Relaxed crystal structures

Th3Ge2 (P4/mbm), relaxed in r2SCAN+rVV10:
{"group": "P4/mbm", "cell": {"a": 7.966, "c": 4.142}, "sites": [["Th", "2a", 0, 0, 0], ["Th", "4h", 0.1775, 0.6775, 0.5], ["Ge", "4g", 0.3797, 0.8797, 0]]}

Hf2Ge (P63/mmc), relaxed in r2SCAN+rVV10:
{"group": "P6_3/mmc", "cell": {"a": 4.777, "c": 5.655}, "sites": [["Hf", "2a", 0, 0, 0], ["Hf", "2d", "1/3", "2/3", 0.75], ["Ge", "2c", "1/3", "2/3", 0.25]]}
